Relaxed structures: In0.9375Ga0.0625As/Al0.25Ga0.75As0.0625Sb0.9375 on InP(001)

Each layer is strained to the substrate's lattice, and an alloy is one quasirandom cell.

A superlattice of the two layers (Al6As26Ga19In23Sb22), relaxed in r2SCAN:
96
Lattice="8.3226 0 0 0 8.3226 0 0 0 37.5976" pbc="T T T"
In 4.185 4.156 0.747
In 8.301 4.156 0.74
In 0.005 0.005 0.779
In 4.158 0.005 0.788
As 6.245 0.005 2.347
As 2.079 4.148 2.308
As 6.245 4.156 2.341
As 2.079 0.014 2.36
In 2.08 2.093 3.946
In 6.244 2.081 3.925
In 2.08 6.23 3.899
In 6.243 6.241 3.907
As 4.179 2.084 5.518
As 8.306 2.084 5.52
As 0 6.238 5.475
As 4.162 6.238 5.473
In 4.188 4.183 7.075
In 8.297 4.183 7.077
In 4.186 8.302 7.071
In 8.298 8.302 7.073
As 2.081 0.001 8.603
As 2.081 4.162 8.604
As 6.242 4.26 8.703
As 6.242 8.225 8.702
In 2.081 2.082 10.168
In 6.242 2.084 10.174
In 2.081 6.242 10.167
Ga 6.242 6.241 10.171
As 4.257 6.238 11.638
As 8.227 6.238 11.638
As 0.004 2.086 11.737
As 4.157 2.086 11.737
In 4.17 4.189 13.276
In 8.313 4.189 13.276
In 4.181 8.297 13.258
In 8.302 8.297 13.258
As 2.08 8.3 14.811
As 6.241 8.318 14.849
As 2.08 4.185 14.863
As 6.241 4.167 14.857
In 2.084 2.053 16.405
In 6.237 2.079 16.411
In 6.237 6.245 16.424
In 2.084 6.271 16.447
As 4.169 2.058 18.011
As 8.314 2.054 18.006
As 4.176 6.265 18.031
As 8.306 6.27 18.027
Ga 4.161 4.157 19.333
Al 8.318 4.157 19.297
Ga 4.239 0.004 19.43
Al 8.225 0.005 19.404
Sb 2.074 0.002 20.914
As 6.244 0.006 20.891
Sb 2.076 4.159 20.898
Sb 6.242 4.157 20.892
Ga 6.236 1.991 22.378
Ga 6.236 6.333 22.366
Ga 2.088 2.085 22.47
Ga 2.088 6.238 22.466
Sb 4.183 2.065 24.009
Sb 8.302 2.07 23.996
Sb 4.187 6.258 24.001
Sb 8.298 6.252 23.987
Ga 4.183 4.165 25.571
Ga 8.304 4.165 25.566
Ga 4.167 8.319 25.593
Al 8.321 8.319 25.594
Sb 6.234 0 27.177
Sb 2.083 4.167 27.152
Sb 6.242 4.16 27.167
Sb 2.092 8.317 27.165
Ga 6.234 2.083 28.744
Ga 6.235 6.238 28.738
Al 2.089 2.069 28.76
Ga 2.09 6.253 28.756
Sb 8.304 2.05 30.328
Sb 4.178 6.256 30.34
Sb 8.309 6.266 30.316
Sb 4.182 2.064 30.353
Ga 4.164 4.164 31.891
Al 8.321 4.162 31.87
Ga 4.254 8.318 31.968
Al 8.213 8.316 31.974
Sb 2.084 4.161 33.463
Sb 6.24 4.166 33.458
Sb 2.085 8.321 33.456
As 6.235 8.318 33.454
Ga 6.238 1.984 34.934
Ga 6.238 6.339 34.944
Ga 2.088 2.075 35.031
Ga 2.088 6.246 35.033
Sb 4.188 2.058 36.547
Sb 8.299 2.059 36.537
Sb 8.302 6.264 36.546
Sb 4.185 6.264 36.557
